Relaxed structures from a DFT study of a single Cu adatom at an A step (with a square microfacet), with Ti in every second site of its edge, of Cu(111)

They can include metastable forms and reference structures, such as a clean host or a free molecule. Learned potentials proposed many of the starting structures, and made any amorphous part.

A clean slab (Cu78Ti2, net moment 3.5 μB), relaxed in r2SCAN+rVV10 with the first 40 atoms held:
80
Lattice="10.0709 0 0 0 10.3808 0 0 0 23.7" pbc="T T F"
Cu 0 1.221 2
Cu 2.518 1.221 2
Cu 5.036 1.221 2
Cu 7.553 1.221 2
Cu 1.259 9.465 2.432
Cu 3.777 9.465 2.432
Cu 6.294 9.465 2.432
Cu 8.812 9.465 2.432
Cu 0 7.328 2.864
Cu 2.518 7.328 2.864
Cu 5.036 7.328 2.864
Cu 7.553 7.328 2.864
Cu 1.259 5.19 3.295
Cu 3.777 5.19 3.295
Cu 6.294 5.19 3.295
Cu 8.812 5.19 3.295
Cu 0 3.053 3.727
Cu 2.518 3.053 3.727
Cu 5.036 3.053 3.727
Cu 7.553 3.053 3.727
Cu 1.259 0.916 4.159
Cu 3.777 0.916 4.159
Cu 6.294 0.916 4.159
Cu 8.812 0.916 4.159
Cu 0 9.16 4.591
Cu 2.518 9.16 4.591
Cu 5.036 9.16 4.591
Cu 7.553 9.16 4.591
Cu 1.259 7.022 5.022
Cu 3.777 7.022 5.022
Cu 6.294 7.022 5.022
Cu 8.812 7.022 5.022
Cu 0 4.885 5.454
Cu 2.518 4.885 5.454
Cu 5.036 4.885 5.454
Cu 7.553 4.885 5.454
Cu 1.259 2.748 5.886
Cu 3.777 2.748 5.886
Cu 6.294 2.748 5.886
Cu 8.812 2.748 5.886
Cu 0.007 0.6 6.31
Cu 2.511 0.6 6.31
Cu 5.042 0.6 6.31
Cu 7.547 0.6 6.31
Cu 3.777 8.826 6.729
Cu 8.812 8.826 6.729
Cu 1.259 8.863 6.766
Cu 6.294 8.863 6.766
Cu 0.003 6.704 7.17
Cu 2.515 6.704 7.17
Cu 5.038 6.704 7.17
Cu 7.551 6.704 7.17
Cu 1.259 4.558 7.598
Cu 3.777 4.563 7.606
Cu 6.294 4.558 7.598
Cu 8.812 4.563 7.606
Cu 2.534 2.404 8.017
Cu 5.019 2.404 8.017
Cu 7.57 2.404 8.017
Cu 10.055 2.404 8.017
Cu 3.777 0.228 8.438
Cu 8.812 0.228 8.438
Cu 1.259 0.295 8.598
Cu 6.294 0.295 8.598
Cu 2.52 8.533 8.899
Cu 5.033 8.533 8.899
Cu 7.556 8.533 8.899
Cu 10.069 8.533 8.899
Cu 1.259 6.426 9.303
Cu 3.777 6.423 9.31
Cu 6.294 6.426 9.303
Cu 8.812 6.423 9.31
Cu 2.534 4.322 9.749
Cu 5.02 4.322 9.749
Cu 7.569 4.322 9.749
Cu 10.056 4.322 9.749
Cu 1.259 2.301 10.072
Cu 6.294 2.301 10.072
Ti 3.777 1.968 10.287
Ti 8.812 1.968 10.287

A clean slab (Cu78Ti2, net moment 2.1 μB), relaxed in PBEsol with the first 40 atoms held:
80
Lattice="10.08 0 0 0 10.3902 0 0 0 23.7213" pbc="T T F"
Cu 0 1.222 2.002
Cu 2.52 1.222 2.002
Cu 5.04 1.222 2.002
Cu 7.56 1.222 2.002
Cu 1.26 9.473 2.434
Cu 3.78 9.473 2.434
Cu 6.3 9.473 2.434
Cu 8.82 9.473 2.434
Cu 0 7.334 2.866
Cu 2.52 7.334 2.866
Cu 5.04 7.334 2.866
Cu 7.56 7.334 2.866
Cu 1.26 5.195 3.298
Cu 3.78 5.195 3.298
Cu 6.3 5.195 3.298
Cu 8.82 5.195 3.298
Cu 0 3.056 3.731
Cu 2.52 3.056 3.731
Cu 5.04 3.056 3.731
Cu 7.56 3.056 3.731
Cu 1.26 0.917 4.163
Cu 3.78 0.917 4.163
Cu 6.3 0.917 4.163
Cu 8.82 0.917 4.163
Cu 0 9.168 4.595
Cu 2.52 9.168 4.595
Cu 5.04 9.168 4.595
Cu 7.56 9.168 4.595
Cu 1.26 7.029 5.027
Cu 3.78 7.029 5.027
Cu 6.3 7.029 5.027
Cu 8.82 7.029 5.027
Cu 0 4.889 5.459
Cu 2.52 4.889 5.459
Cu 5.04 4.889 5.459
Cu 7.56 4.889 5.459
Cu 1.26 2.75 5.891
Cu 3.78 2.75 5.891
Cu 6.3 2.75 5.891
Cu 8.82 2.75 5.891
Cu 0.007 0.599 6.316
Cu 2.513 0.599 6.316
Cu 5.047 0.599 6.316
Cu 7.553 0.599 6.316
Cu 3.78 8.839 6.738
Cu 8.82 8.839 6.738
Cu 1.26 8.873 6.773
Cu 6.3 8.873 6.773
Cu 0.002 6.711 7.177
Cu 2.518 6.711 7.177
Cu 5.042 6.711 7.177
Cu 7.558 6.711 7.177
Cu 1.26 4.564 7.604
Cu 3.78 4.568 7.611
Cu 6.3 4.564 7.604
Cu 8.82 4.568 7.611
Cu 2.533 2.407 8.018
Cu 5.027 2.407 8.018
Cu 7.573 2.407 8.018
Cu 10.067 2.407 8.018
Cu 3.78 0.242 8.459
Cu 8.82 0.242 8.459
Cu 1.26 0.298 8.616
Cu 6.3 0.298 8.616
Cu 2.525 8.544 8.904
Cu 5.035 8.544 8.904
Cu 7.565 8.544 8.904
Cu 10.075 8.544 8.904
Cu 1.26 6.436 9.308
Cu 3.78 6.427 9.318
Cu 6.3 6.436 9.308
Cu 8.82 6.427 9.318
Cu 2.536 4.322 9.755
Cu 5.024 4.322 9.755
Cu 7.577 4.322 9.755
Cu 10.064 4.322 9.755
Cu 1.26 2.304 10.094
Cu 6.3 2.304 10.094
Ti 3.78 2.029 10.23
Ti 8.82 2.029 10.23

A clean slab (Cu78Ti2, net moment 3.2 μB), relaxed in RPBE with the first 40 atoms held:
80
Lattice="10.3891 0 0 0 10.7089 0 0 0 24.4489" pbc="T T F"
Cu 0 1.26 2.063
Cu 2.598 1.26 2.063
Cu 5.195 1.26 2.063
Cu 7.792 1.26 2.063
Cu 1.299 9.764 2.509
Cu 3.896 9.764 2.509
Cu 6.493 9.764 2.509
Cu 9.091 9.764 2.509
Cu 0 7.559 2.954
Cu 2.598 7.559 2.954
Cu 5.195 7.559 2.954
Cu 7.792 7.559 2.954
Cu 1.299 5.354 3.4
Cu 3.896 5.354 3.4
Cu 6.493 5.354 3.4
Cu 9.091 5.354 3.4
Cu 0 3.15 3.845
Cu 2.598 3.15 3.845
Cu 5.195 3.15 3.845
Cu 7.792 3.15 3.845
Cu 1.299 0.945 4.29
Cu 3.896 0.945 4.29
Cu 6.493 0.945 4.29
Cu 9.091 0.945 4.29
Cu 0 9.449 4.736
Cu 2.598 9.449 4.736
Cu 5.195 9.449 4.736
Cu 7.792 9.449 4.736
Cu 1.299 7.244 5.181
Cu 3.896 7.244 5.181
Cu 6.493 7.244 5.181
Cu 9.091 7.244 5.181
Cu 0 5.04 5.627
Cu 2.598 5.04 5.627
Cu 5.195 5.04 5.627
Cu 7.792 5.04 5.627
Cu 1.299 2.835 6.072
Cu 3.896 2.835 6.072
Cu 6.493 2.835 6.072
Cu 9.091 2.835 6.072
Cu 0.008 0.617 6.504
Cu 2.59 0.617 6.504
Cu 5.202 0.617 6.504
Cu 7.784 0.617 6.504
Cu 3.896 9.107 6.938
Cu 9.091 9.107 6.938
Cu 1.299 9.144 6.977
Cu 6.493 9.144 6.977
Cu 0.002 6.913 7.392
Cu 2.596 6.913 7.392
Cu 5.197 6.913 7.392
Cu 7.79 6.913 7.392
Cu 1.299 4.7 7.836
Cu 3.896 4.702 7.845
Cu 6.493 4.7 7.836
Cu 9.091 4.702 7.845
Cu 2.611 2.473 8.265
Cu 5.181 2.473 8.265
Cu 7.806 2.473 8.265
Cu 10.376 2.473 8.265
Cu 3.896 0.24 8.709
Cu 9.091 0.24 8.709
Cu 1.299 0.306 8.882
Cu 6.493 0.306 8.882
Cu 2.601 8.8 9.17
Cu 5.191 8.8 9.17
Cu 7.796 8.8 9.17
Cu 10.385 8.8 9.17
Cu 1.299 6.629 9.588
Cu 3.896 6.621 9.599
Cu 6.493 6.629 9.588
Cu 9.091 6.621 9.599
Cu 2.617 4.454 10.06
Cu 5.176 4.454 10.06
Cu 7.811 4.454 10.06
Cu 10.37 4.454 10.06
Cu 1.299 2.379 10.405
Cu 6.493 2.379 10.405
Ti 3.896 2.085 10.534
Ti 9.091 2.085 10.534
